Relaxed point defects in HgW7N28Si14 (P-6)

Each is one defect in a periodic cell, named by the atoms that it adds and removes. Nearby atoms may have rearranged, and its site needn't be the most stable one. Unless it was free, the lattice is the bulk crystal's, which may come from another functional.

W in place of one Hg atom (Hg2N84Si42W22, charge -2), loosely relaxed in r2SCAN+rVV10:
150
Lattice="0 0 13.0496 11.4785 6.6271 0 0 13.2543 0" pbc="T T T"
W 2.186 1.893 0.023
W 1.637 4.731 0.001
W 6.565 5.684 0.009
W 3.826 6.628 0.004
W 8.758 7.572 0.036
W 6.009 8.52 0.006
W 3.268 9.473 0.012
W 10.927 9.458 0.018
W 0.54 10.421 0.031
W 2.715 12.313 0.036
W 9.3 17.992 0.028
W 11.473 6.629 0.062
N 6.541 10.11 1.243
N 11.468 11.048 1.248
N 8.732 11.998 1.224
N 6.016 12.943 1.229
N 10.92 13.863 1.231
N 8.193 14.817 1.22
N 5.483 15.786 1.239
N 10.358 16.653 1.219
N 0.547 1.583 1.305
N 2.744 3.478 1.255
N 4.923 5.366 1.255
N 2.182 6.311 1.253
N 9.849 6.319 1.332
N 7.106 7.263 1.268
N 4.367 8.208 1.259
N 1.63 9.146 1.266
N 9.265 9.185 1.252
N 3.819 11.051 1.266
N 1.082 12.007 1.332
N 3.314 13.9 1.253
N 7.658 17.67 1.26
Si 10.335 16.584 2.941
Si 2.743 3.479 2.994
Si 0 4.407 2.987
Si 7.685 4.439 3.003
Si 4.934 5.378 2.993
Si 2.186 6.312 2.99
Si 7.131 7.261 3.01
Si 4.365 8.213 2.997
Si 1.62 9.168 3.008
Si 9.224 9.231 2.987
Si 6.516 10.111 2.98
Si 3.78 11.063 3.007
Si 8.734 12.009 2.957
Si 6.018 12.932 2.962
Si 10.934 13.843 2.967
Si 3.373 13.919 2.989
Si 8.173 14.813 2.953
Si 5.496 15.811 2.975
Si 0.545 1.57 3.084
Si 9.953 6.304 3.202
Si 0.987 12.054 3.208
N 9.28 13.572 3.445
N 10.839 18.057 3.377
N 3.886 2.257 3.478
N 1.117 3.203 3.468
N 6.034 4.123 3.48
N 3.294 5.064 3.477
N 0.549 5.982 3.476
N 8.198 6.002 3.515
N 5.468 6.956 3.483
N 2.726 7.89 3.481
N 10.264 8.064 3.481
N 7.594 8.874 3.483
N 4.89 9.796 3.486
N 2.17 10.723 3.516
N 9.82 10.794 3.47
N 7.104 11.681 3.454
N 4.419 12.616 3.48
N 1.837 13.629 3.483
N 6.55 14.508 3.451
N 11.47 15.383 3.47
N 8.697 16.352 3.465
W 0.082 0.255 4.966
Hg 3.831 6.627 6.509
Hg 7.65 13.254 6.478
N 9.291 13.567 9.546
N 6.552 14.518 9.548
N 3.823 2.207 9.565
N 1.093 3.148 9.574
N 6.015 4.108 9.562
N 3.28 5.046 9.575
N 0.548 5.988 9.553
N 8.202 6.002 9.58
N 5.467 6.948 9.58
N 2.726 7.892 9.577
N 10.384 7.888 9.589
N 7.648 8.837 9.569
N 4.907 9.785 9.566
N 2.174 10.733 9.58
N 9.837 10.724 9.557
N 7.097 11.673 9.552
N 4.361 12.622 9.561
N 1.633 13.567 9.589
N 11.476 15.464 9.561
N 8.744 16.414 9.556
N 10.929 18.308 9.587
Si 8.741 11.988 10.044
Si 6.003 12.939 10.048
Si 10.932 13.881 10.047
Si 8.196 14.833 10.041
Si 0.543 1.574 10.091
Si 2.73 3.466 10.071
Si 7.655 4.423 10.07
Si 4.921 5.367 10.071
Si 2.184 6.309 10.067
Si 9.84 6.314 10.097
Si 7.109 7.261 10.082
Si 4.367 8.208 10.074
Si 9.29 9.149 10.075
Si 1.632 9.156 10.078
Si 6.55 10.097 10.061
Si 3.814 11.048 10.075
Si 11.477 11.037 10.061
Si 1.085 11.995 10.098
Si 3.272 13.885 10.075
Si 5.463 15.782 10.055
Si 10.384 16.728 10.07
N 0.545 1.571 11.823
N 2.731 3.467 11.799
N 0 4.404 11.79
N 7.663 4.43 11.798
N 4.924 5.369 11.798
N 2.186 6.31 11.795
N 9.846 6.314 11.829
N 7.115 7.26 11.81
N 4.366 8.209 11.801
N 9.289 9.146 11.802
N 1.632 9.16 11.805
N 6.543 10.096 11.787
N 3.805 11.051 11.803
N 1.081 12 11.83
N 8.739 11.984 11.769
N 6 12.937 11.774
N 3.27 13.886 11.804
N 10.938 13.871 11.772
N 8.19 14.831 11.765
N 5.468 15.787 11.781
N 10.386 16.729 11.795
W 4.376 3.788 13.047
W 1.087 7.572 13.047
W 8.185 10.415 13.035
W 5.45 11.365 13.042
W 10.381 12.295 13.029
W 7.644 13.25 13.017
W 4.92 14.208 13.035
W 9.834 15.128 13.014
W 7.111 16.101 13.035

W in place of one Hg atom (Hg2N84Si42W22, charge -1, atomic moments summing to 0.6 μB), loosely relaxed in r2SCAN+rVV10:
150
Lattice="0 0 13.0496 11.4785 6.6271 0 0 13.2543 0" pbc="T T T"
W 2.184 1.893 0.021
W 4.373 3.789 0.002
W 1.636 4.73 0.005
W 6.563 5.685 0.008
W 3.825 6.629 0.006
W 11.475 6.629 0.032
W 1.09 7.572 0.002
W 8.75 7.576 0.024
W 6.008 8.522 0.006
W 3.27 9.473 0.009
W 10.928 9.463 0.018
W 0.541 10.417 0.02
W 2.723 12.314 0.023
W 9.296 17.989 0.018
N 6.543 10.108 1.249
N 8.736 12 1.235
N 6.016 12.943 1.237
N 10.925 13.872 1.242
N 8.194 14.823 1.233
N 5.478 15.788 1.246
N 10.37 16.686 1.242
N 0.541 1.57 1.296
N 2.739 3.474 1.258
N 4.922 5.367 1.257
N 2.183 6.311 1.256
N 9.85 6.316 1.296
N 7.106 7.264 1.265
N 4.368 8.209 1.259
N 1.631 9.15 1.263
N 9.271 9.174 1.259
N 11.469 11.047 1.254
N 3.819 11.053 1.262
N 1.081 12.004 1.296
N 3.303 13.895 1.26
N 7.657 17.672 1.259
Si 2.739 3.473 2.997
Si 7.675 4.433 2.999
Si 4.928 5.374 2.994
Si 2.185 6.309 2.993
Si 7.12 7.265 3.005
Si 4.365 8.211 2.996
Si 1.624 9.16 3.003
Si 9.219 9.228 2.997
Si 6.517 10.114 2.984
Si 11.476 11.032 2.993
Si 3.792 11.062 3.002
Si 8.737 12.01 2.968
Si 6.025 12.935 2.971
Si 10.934 13.849 2.978
Si 3.375 13.911 2.998
Si 8.18 14.818 2.966
Si 5.493 15.807 2.982
Si 10.347 16.615 2.972
Si 0.54 1.561 3.056
Si 9.906 6.313 3.073
Si 1.03 12.033 3.074
N 3.878 2.248 3.484
N 1.107 3.18 3.472
N 6.03 4.122 3.483
N 3.289 5.057 3.48
N 0.549 5.98 3.482
N 8.203 6.003 3.5
N 5.466 6.953 3.482
N 2.726 7.889 3.481
N 10.244 8.03 3.499
N 7.591 8.87 3.487
N 4.889 9.795 3.486
N 2.168 10.729 3.499
N 9.821 10.784 3.478
N 7.107 11.68 3.462
N 4.422 12.614 3.484
N 1.831 13.591 3.501
N 9.283 13.573 3.458
N 6.554 14.512 3.46
N 11.474 15.398 3.48
N 8.706 16.366 3.477
N 10.858 18.11 3.451
W 0.05 0.158 4.846
Hg 3.833 6.63 6.52
Hg 7.652 13.254 6.501
N 3.823 2.209 9.569
N 1.092 3.152 9.575
N 6.013 4.108 9.567
N 3.279 5.048 9.58
N 0.547 5.992 9.563
N 8.2 6.002 9.575
N 5.466 6.948 9.582
N 2.727 7.892 9.58
N 10.383 7.89 9.583
N 7.649 8.838 9.571
N 4.911 9.786 9.569
N 2.178 10.733 9.575
N 9.837 10.727 9.564
N 7.1 11.676 9.563
N 4.364 12.625 9.566
N 1.635 13.57 9.583
N 9.292 13.57 9.56
N 6.554 14.52 9.56
N 11.476 15.465 9.566
N 8.744 16.415 9.562
N 10.929 18.308 9.579
Si 0.544 1.578 10.082
Si 2.73 3.469 10.072
Si 7.653 4.423 10.067
Si 4.919 5.367 10.071
Si 2.183 6.311 10.069
Si 9.838 6.315 10.085
Si 7.107 7.262 10.076
Si 4.368 8.209 10.072
Si 1.634 9.155 10.074
Si 9.29 9.153 10.073
Si 6.552 10.099 10.062
Si 3.818 11.049 10.07
Si 11.477 11.042 10.064
Si 1.088 11.995 10.085
Si 8.743 11.991 10.053
Si 6.006 12.941 10.054
Si 3.275 13.887 10.073
Si 10.932 13.884 10.056
Si 8.196 14.835 10.05
Si 5.463 15.783 10.06
Si 10.383 16.728 10.068
N 0.544 1.576 11.816
N 2.73 3.468 11.803
N 7.659 4.427 11.798
N 4.922 5.369 11.801
N 2.185 6.31 11.8
N 9.841 6.314 11.817
N 7.111 7.262 11.807
N 4.367 8.209 11.802
N 1.633 9.158 11.804
N 9.289 9.151 11.804
N 6.548 10.097 11.792
N 11.477 11.036 11.796
N 3.812 11.052 11.802
N 1.086 11.997 11.817
N 8.742 11.988 11.781
N 6.003 12.94 11.783
N 3.273 13.889 11.805
N 10.935 13.88 11.785
N 8.195 14.834 11.779
N 5.466 15.787 11.789
N 10.386 16.728 11.798
W 8.187 10.419 13.044
W 5.456 11.364 13.045
W 10.383 12.302 13.039
W 7.647 13.254 13.029
W 4.922 14.208 13.044
W 9.835 15.138 13.034
W 7.109 16.099 13.042

W in place of one Hg atom (Hg2N84Si42W22, charge +1, atomic moments summing to 0.8 μB), loosely relaxed in r2SCAN+rVV10:
150
Lattice="0 0 13.0496 11.4785 6.6271 0 0 13.2543 0" pbc="T T T"
W 2.181 1.898 0.001
W 4.37 3.792 0.007
W 1.637 4.731 0.006
W 6.559 5.683 0.005
W 3.823 6.628 0.007
W 1.089 7.578 0.006
W 6.01 8.524 0.006
W 3.277 9.472 0.005
W 10.933 9.473 0.002
W 0.545 10.413 -0.001
W 8.196 10.416 0.006
W 5.462 11.363 0.006
W 2.734 12.309 -0.001
W 10.383 12.309 0.007
W 7.649 13.259 0.006
W 4.921 14.202 0.005
W 9.839 15.151 0.007
W 7.102 16.095 0.006
N 9.838 6.315 1.245
N 1.089 11.996 1.248
N 0.542 1.575 1.256
N 2.729 3.469 1.263
N 7.653 4.421 1.262
N 4.919 5.368 1.26
N 2.182 6.312 1.26
N 7.107 7.261 1.261
N 4.369 8.209 1.26
N 9.297 9.146 1.263
N 1.636 9.159 1.262
N 6.555 10.101 1.262
N 11.476 11.045 1.264
N 3.82 11.05 1.263
N 8.743 11.995 1.262
N 6.01 12.94 1.262
N 3.269 13.887 1.262
N 10.931 13.888 1.263
N 8.198 14.837 1.262
N 5.462 15.783 1.262
N 10.387 16.742 1.265
Si 0.56 1.623 2.971
Si 2.742 3.478 2.995
Si 7.642 4.413 2.995
Si 4.918 5.369 2.994
Si 2.184 6.311 2.994
Si 9.782 6.306 2.952
Si 7.091 7.268 2.993
Si 4.366 8.208 2.994
Si 1.635 9.141 2.994
Si 9.255 9.19 2.986
Si 6.546 10.106 2.996
Si 3.833 11.046 2.996
Si 11.472 11.056 2.997
Si 1.124 11.957 2.958
Si 8.74 12.002 2.996
Si 6.02 12.941 2.996
Si 3.329 13.896 2.984
Si 10.93 13.879 2.997
Si 8.193 14.829 2.996
Si 5.472 15.787 2.996
Si 10.368 16.688 2.989
N 3.835 2.217 3.497
N 1.096 3.171 3.505
N 6.01 4.108 3.493
N 3.28 5.051 3.485
N 0.545 5.997 3.494
N 8.18 5.997 3.501
N 5.46 6.948 3.484
N 2.728 7.888 3.484
N 10.352 7.907 3.467
N 7.637 8.845 3.497
N 4.913 9.784 3.493
N 2.191 10.72 3.502
N 9.832 10.741 3.498
N 7.104 11.677 3.486
N 4.384 12.623 3.497
N 1.677 13.569 3.466
N 9.29 13.574 3.486
N 6.556 14.519 3.486
N 11.475 15.457 3.498
N 8.736 16.406 3.498
N 10.918 18.29 3.468
W 0.014 0.025 4.931
Hg 3.821 6.629 6.536
Hg 7.652 13.255 6.538
N 3.823 2.212 9.57
N 1.09 3.159 9.567
N 6.008 4.106 9.571
N 3.276 5.051 9.58
N 0.544 6 9.573
N 8.196 5.999 9.566
N 5.464 6.946 9.579
N 2.73 7.893 9.58
N 10.383 7.893 9.562
N 7.65 8.839 9.57
N 4.917 9.785 9.572
N 2.184 10.733 9.566
N 9.836 10.734 9.57
N 7.103 11.678 9.581
N 4.371 12.626 9.569
N 1.637 13.573 9.562
N 9.29 13.573 9.581
N 6.556 14.52 9.58
N 11.476 15.466 9.57
N 8.742 16.413 9.569
N 10.929 18.306 9.561
Si 0.544 1.583 10.058
Si 2.73 3.474 10.063
Si 7.648 4.42 10.06
Si 4.917 5.367 10.066
Si 2.183 6.314 10.067
Si 9.834 6.314 10.057
Si 7.103 7.262 10.062
Si 4.37 8.208 10.066
Si 1.637 9.155 10.062
Si 9.288 9.157 10.06
Si 6.556 10.1 10.065
Si 3.825 11.048 10.06
Si 11.476 11.05 10.061
Si 1.092 11.994 10.058
Si 8.743 11.995 10.067
Si 6.01 12.942 10.065
Si 3.279 13.889 10.061
Si 10.931 13.889 10.065
Si 8.196 14.836 10.066
Si 5.462 15.783 10.064
Si 10.382 16.726 10.059
N 0.544 1.58 11.793
N 2.731 3.472 11.8
N 7.648 4.419 11.798
N 4.918 5.368 11.803
N 2.182 6.313 11.804
N 9.837 6.315 11.792
N 7.103 7.262 11.799
N 4.37 8.208 11.803
N 1.637 9.155 11.799
N 9.292 9.155 11.798
N 6.557 10.101 11.803
N 3.825 11.048 11.798
N 11.476 11.049 11.799
N 1.091 11.995 11.793
N 8.743 11.995 11.804
N 6.01 12.941 11.803
N 3.278 13.89 11.799
N 10.93 13.888 11.803
N 8.199 14.836 11.803
N 5.462 15.783 11.802
N 10.383 16.729 11.797
W 11.477 6.63 13.044
W 8.739 7.577 13.048
W 9.286 17.99 13.047

W in place of one Si atom (Hg3N84Si41W22, charge +2), loosely relaxed in r2SCAN+rVV10:
150
Lattice="0 0 13.0496 11.4785 6.6271 0 0 13.2543 0" pbc="T T T"
W 2.195 1.885 0.021
W 4.374 3.777 0.007
W 1.638 4.724 0.007
W 6.557 5.668 0.005
W 3.823 6.618 0.007
W 1.089 7.563 0.005
W 8.738 7.565 0.006
W 6.01 8.51 0.007
W 3.273 9.455 0.007
W 10.921 9.467 0.022
W 0.542 10.399 0.008
W 8.19 10.405 0.008
W 5.46 11.352 0.006
W 2.732 12.291 0.006
W 10.38 12.302 0.007
W 7.652 13.244 0.005
W 4.918 14.188 0.007
W 9.834 15.137 0.004
W 7.1 16.084 0.005
W 9.286 17.974 0.007
W 11.469 19.857 0.021
N 2.728 3.466 1.265
N 0.003 4.413 1.266
N 4.922 5.357 1.26
N 2.182 6.298 1.262
N 9.827 6.305 1.266
N 7.106 7.248 1.263
N 4.37 8.196 1.261
N 1.634 9.136 1.262
N 9.285 9.138 1.267
N 6.549 10.09 1.261
N 3.821 11.034 1.265
N 1.095 11.979 1.266
N 8.744 11.982 1.263
N 6.014 12.927 1.26
N 3.276 13.866 1.266
N 10.928 13.88 1.26
N 8.195 14.823 1.259
N 5.462 15.767 1.263
N 10.379 16.715 1.264
N 7.646 17.657 1.261
N 0.543 1.568 1.356
Si 2.818 3.511 2.976
Si 4.937 5.37 2.994
Si 9.766 6.223 2.977
Si 2.191 6.313 2.994
Si 7.088 7.249 2.995
Si 4.369 8.195 2.996
Si 1.639 9.115 2.995
Si 9.199 9.193 2.978
Si 6.53 10.095 2.995
Si 3.829 11.02 2.998
Si 11.443 11.133 2.977
Si 1.089 11.876 2.977
Si 8.734 11.998 2.996
Si 6.035 12.921 2.993
Si 3.377 13.852 2.977
Si 10.921 13.902 2.993
Si 8.195 14.822 2.993
Si 5.48 15.767 2.996
Si 10.369 16.699 2.998
Si 7.629 17.64 2.996
W 0.545 1.569 3.241
N 1.148 3.312 3.528
N 5.999 4.086 3.496
N 3.303 5.067 3.492
N 0.543 6.03 3.498
N 8.156 5.962 3.499
N 5.464 6.94 3.488
N 10.21 7.846 3.529
N 2.735 7.875 3.488
N 7.61 8.834 3.5
N 4.908 9.768 3.496
N 2.194 10.679 3.501
N 9.836 10.725 3.496
N 7.11 11.658 3.487
N 4.408 12.589 3.5
N 1.749 13.423 3.526
N 9.29 13.565 3.485
N 6.558 14.503 3.485
N 3.826 15.448 3.495
N 11.474 15.463 3.495
N 8.735 16.396 3.494
N 10.922 18.29 3.495
Hg 0.561 1.588 6.43
Hg 3.826 6.629 6.547
Hg 7.653 13.242 6.543
N 1.087 3.139 9.582
N 6.009 4.093 9.575
N 3.274 5.035 9.588
N 0.543 5.983 9.578
N 8.198 5.987 9.578
N 5.464 6.932 9.585
N 2.728 7.879 9.585
N 10.387 7.881 9.583
N 7.651 8.826 9.579
N 4.915 9.772 9.577
N 2.18 10.721 9.578
N 9.836 10.719 9.574
N 7.101 11.665 9.584
N 4.367 12.614 9.578
N 1.632 13.564 9.583
N 9.289 13.559 9.582
N 6.554 14.507 9.581
N 3.82 15.452 9.574
N 11.474 15.452 9.575
N 8.742 16.399 9.573
N 10.928 18.294 9.574
Si 0.542 1.567 10.091
Si 2.731 3.459 10.066
Si 4.917 5.354 10.065
Si 2.182 6.301 10.066
Si 9.835 6.299 10.064
Si 7.104 7.248 10.064
Si 4.369 8.195 10.066
Si 1.634 9.141 10.063
Si 9.287 9.144 10.065
Si 6.554 10.087 10.064
Si 3.822 11.034 10.062
Si 11.472 11.036 10.064
Si 1.087 11.979 10.065
Si 8.741 11.982 10.062
Si 6.008 12.929 10.063
Si 3.278 13.876 10.064
Si 10.928 13.875 10.062
Si 8.195 14.823 10.062
Si 5.462 15.77 10.061
Si 10.38 16.714 10.059
Si 7.649 17.661 10.059
N 0.543 1.567 11.833
N 2.727 3.452 11.809
N 4.917 5.353 11.806
N 2.182 6.298 11.806
N 9.842 6.304 11.807
N 7.106 7.248 11.805
N 4.37 8.195 11.806
N 1.634 9.142 11.804
N 9.297 9.143 11.808
N 6.555 10.089 11.805
N 3.821 11.035 11.804
N 11.473 11.028 11.807
N 1.084 11.987 11.808
N 8.745 11.979 11.804
N 6.009 12.93 11.804
N 3.269 13.879 11.808
N 10.929 13.875 11.803
N 8.195 14.823 11.802
N 5.459 15.767 11.803
N 10.382 16.718 11.802
N 7.65 17.661 11.802

W in place of one Si atom (Hg3N84Si41W22, charge -2, atomic moments summing to 1.7 μB), loosely relaxed in r2SCAN+rVV10:
150
Lattice="0 0 13.0496 11.4785 6.6271 0 0 13.2543 0" pbc="T T T"
W 0.004 0.002 0.024
W 2.177 1.878 0.004
W 4.363 3.773 0.015
W 1.633 4.713 0.018
W 6.559 5.674 0.002
W 3.821 6.613 0.005
W 8.744 7.571 0.012
W 6.007 8.514 0.002
W 3.275 9.458 0.003
W 10.931 9.455 0.028
W 0.548 10.406 0.013
W 8.191 10.409 0
W 2.733 12.304 0.02
W 10.381 12.298 0.001
W 4.914 14.194 0.005
W 9.293 17.985 0.002
N 1.635 9.122 1.247
N 6.544 10.1 1.248
N 8.734 11.994 1.243
N 6.02 12.936 1.237
N 10.922 13.885 1.24
N 8.202 14.828 1.235
N 7.655 17.663 1.246
N 0.554 1.571 1.278
N 2.721 3.434 1.268
N 4.923 5.355 1.252
N 2.179 6.295 1.253
N 9.837 6.304 1.262
N 7.1 7.253 1.258
N 4.368 8.196 1.255
N 9.273 9.157 1.266
N 3.823 11.035 1.257
N 11.466 11.043 1.278
N 1.102 11.987 1.294
N 3.279 13.882 1.266
N 5.474 15.774 1.262
N 10.38 16.715 1.252
Si 2.662 3.311 3.036
Si 7.657 4.423 2.982
Si 4.9 5.34 2.994
Si 2.188 6.247 2.998
Si 9.835 6.337 3.006
Si 7.097 7.255 3
Si 4.363 8.192 2.994
Si 1.64 9.091 2.981
Si 9.246 9.159 3.014
Si 6.523 10.103 2.986
Si 3.809 11.06 3.004
Si 11.452 11.077 3.036
Si 8.727 11.993 2.979
Si 6.004 12.942 2.973
Si 10.925 13.894 2.974
Si 3.243 13.974 3.044
Si 8.204 14.826 2.968
Si 5.508 15.79 3.01
Si 10.373 16.718 2.989
Si 1.094 11.916 3.054
W 0.805 1.359 3.36
N 6.04 4.117 3.479
N 3.284 4.997 3.458
N 0.528 6.046 3.478
N 8.181 5.982 3.479
N 5.455 6.93 3.478
N 2.732 7.839 3.476
N 7.586 8.85 3.482
N 4.895 9.778 3.484
N 2.192 10.625 3.477
N 9.794 10.748 3.487
N 7.092 11.677 3.465
N 4.397 12.63 3.452
N 9.288 13.57 3.461
N 6.59 14.505 3.463
N 11.467 15.458 3.473
N 8.736 16.397 3.471
N 10.896 18.27 3.507
N 10.178 7.898 3.571
N 3.956 15.488 3.595
N 1.08 3.399 3.682
N 1.893 13.17 3.934
Hg 0.422 1.682 6.425
Hg 3.798 6.523 6.488
Hg 7.645 13.236 6.491
N 1.09 3.148 9.579
N 6.009 4.096 9.564
N 3.276 5.038 9.575
N 0.544 5.984 9.566
N 8.198 5.991 9.567
N 5.464 6.935 9.575
N 2.727 7.88 9.574
N 10.379 7.883 9.577
N 7.649 8.83 9.567
N 4.912 9.774 9.564
N 2.179 10.723 9.569
N 9.837 10.721 9.567
N 7.101 11.667 9.565
N 4.367 12.614 9.56
N 1.635 13.561 9.578
N 9.29 13.562 9.562
N 6.553 14.512 9.565
N 3.82 15.455 9.569
N 11.475 15.456 9.561
N 8.744 16.406 9.558
N 10.93 18.3 9.571
Si 0.542 1.57 10.078
Si 2.729 3.461 10.081
Si 4.916 5.356 10.072
Si 2.182 6.299 10.072
Si 9.837 6.307 10.079
Si 7.105 7.252 10.071
Si 4.368 8.196 10.069
Si 1.635 9.145 10.069
Si 9.288 9.146 10.078
Si 6.553 10.09 10.065
Si 3.82 11.038 10.068
Si 11.475 11.036 10.079
Si 1.09 11.986 10.084
Si 8.743 11.983 10.061
Si 6.006 12.932 10.061
Si 3.276 13.877 10.074
Si 10.93 13.877 10.061
Si 8.196 14.827 10.056
Si 5.459 15.773 10.069
Si 10.384 16.721 10.064
Si 7.65 17.667 10.063
N 0.536 1.57 11.805
N 2.728 3.464 11.804
N 4.916 5.353 11.8
N 2.182 6.293 11.799
N 9.838 6.31 11.805
N 7.105 7.254 11.798
N 4.368 8.195 11.797
N 1.635 9.144 11.796
N 9.289 9.145 11.804
N 6.551 10.091 11.792
N 3.817 11.039 11.795
N 11.475 11.032 11.806
N 1.095 11.986 11.812
N 8.743 11.983 11.788
N 6.005 12.934 11.786
N 3.279 13.87 11.798
N 10.93 13.875 11.787
N 8.198 14.83 11.782
N 5.458 15.775 11.797
N 10.39 16.726 11.792
N 7.652 17.669 11.79
W 1.088 7.558 13.045
W 5.458 11.356 13.046
W 7.649 13.251 13.035
W 9.839 15.144 13.038
W 7.104 16.089 13.043

W in place of one Si atom (Hg3N84Si41W22, charge -4), loosely relaxed in r2SCAN+rVV10:
150
Lattice="0 0 13.0496 11.4785 6.6271 0 0 13.2543 0" pbc="T T T"
W 3.828 6.624 -0.001
W 1.096 7.559 0.013
W 8.214 10.411 0.016
W 10.408 12.277 0.022
N 0.525 1.552 1.227
N 2.753 3.485 1.235
N 0.026 4.386 1.223
N 4.95 5.372 1.228
N 9.831 6.278 1.227
N 7.122 7.254 1.235
N 4.385 8.208 1.246
N 1.086 11.982 1.241
N 5.998 12.947 1.24
N 3.269 13.893 1.245
N 8.187 14.834 1.235
N 5.462 15.784 1.233
N 10.376 16.714 1.229
N 7.652 17.66 1.219
N 2.185 6.293 1.269
N 1.64 9.152 1.252
N 9.327 9.158 1.274
N 6.56 10.098 1.253
N 3.824 11.047 1.25
N 8.746 11.993 1.271
N 10.933 13.875 1.27
Si 0.418 1.68 3.016
Si 2.627 3.597 3.034
Si 4.975 5.411 2.968
Si 9.796 6.25 2.97
Si 7.146 7.297 2.977
Si 4.377 8.218 2.989
Si 1.64 9.139 2.998
Si 6.589 10.102 3.002
Si 3.815 11.065 2.993
Si 1.074 12.013 2.987
Si 8.738 11.994 3.033
Si 5.967 12.959 2.977
Si 3.208 13.949 2.995
Si 10.948 13.859 3.035
Si 8.18 14.833 2.971
Si 5.415 15.798 2.975
Si 10.384 16.71 2.964
Si 7.637 17.654 2.953
Si 2.139 6.241 3.051
Si 9.454 9.221 3.073
N 8.157 5.955 3.45
N 3.799 2.251 3.467
N 6.021 4.102 3.454
N 3.417 5.14 3.497
N 5.513 6.987 3.458
N 10.281 7.737 3.518
N 2.756 7.908 3.463
N 7.677 8.844 3.466
N 4.922 9.806 3.476
N 2.177 10.739 3.474
N 7.041 11.715 3.459
N 4.326 12.66 3.469
N 1.587 13.584 3.454
N 9.264 13.607 3.47
N 6.53 14.537 3.458
N 11.469 15.492 3.467
N 8.735 16.409 3.453
N 10.915 18.269 3.453
W 0.369 3.938 3.717
N 0.574 6.173 3.657
N 9.628 10.783 3.691
N 0.805 3.344 5.29
Hg 3.31 6.423 6.429
Hg 8.144 12.662 6.439
Hg 0.351 0.912 6.46
N 1.096 3.148 9.548
N 6.011 4.097 9.538
N 8.198 5.991 9.539
N 6.561 14.509 9.549
N 3.826 15.454 9.545
N 8.747 16.4 9.54
N 3.28 5.043 9.564
N 0.552 5.994 9.553
N 5.47 6.941 9.552
N 2.737 7.886 9.567
N 10.379 7.887 9.568
N 0.005 8.825 9.557
N 7.654 8.836 9.554
N 4.924 9.779 9.558
N 2.19 10.719 9.554
N 9.837 10.726 9.554
N 7.11 11.67 9.573
N 4.375 12.616 9.553
N 1.646 13.558 9.568
N 9.3 13.562 9.572
N 10.932 18.292 9.552
Si 0.004 4.411 10.05
Si 7.653 17.666 10.042
Si 0.547 1.572 10.052
Si 2.73 3.463 10.059
Si 4.919 5.362 10.054
Si 2.188 6.305 10.071
Si 9.84 6.307 10.05
Si 7.11 7.257 10.056
Si 4.376 8.2 10.064
Si 1.643 9.143 10.069
Si 9.295 9.151 10.072
Si 6.564 10.094 10.073
Si 3.828 11.04 10.063
Si 1.095 11.985 10.054
Si 8.753 11.984 10.08
Si 6.014 12.932 10.063
Si 3.279 13.88 10.061
Si 10.94 13.874 10.078
Si 8.202 14.823 10.057
Si 5.463 15.773 10.05
Si 10.388 16.715 10.054
N 0.549 1.569 11.775
N 2.736 3.465 11.778
N 0.004 4.416 11.767
N 4.925 5.371 11.775
N 2.188 6.312 11.793
N 9.835 6.302 11.772
N 7.117 7.265 11.777
N 4.377 8.206 11.788
N 1.642 9.141 11.792
N 9.291 9.157 11.792
N 6.567 10.097 11.795
N 3.827 11.041 11.787
N 1.097 11.977 11.778
N 8.755 11.984 11.802
N 6.011 12.935 11.785
N 3.279 13.883 11.784
N 10.94 13.868 11.8
N 8.198 14.82 11.778
N 5.462 15.774 11.771
N 10.388 16.705 11.774
N 7.652 17.664 11.762
W 2.178 1.895 13.045
W 4.373 3.791 13.031
W 1.629 4.721 13.045
W 6.569 5.682 13.022
W 8.759 7.576 13.045
W 6.021 8.52 13.044
W 3.281 9.463 13.048
W 10.946 9.476 13.039
W 0.546 10.403 13.038
W 5.466 11.359 13.046
W 2.73 12.307 13.043
W 7.654 13.247 13.046
W 4.912 14.201 13.037
W 9.838 15.129 13.041
W 7.101 16.087 13.023
W 9.292 17.973 13.018
W 11.476 19.871 13.029
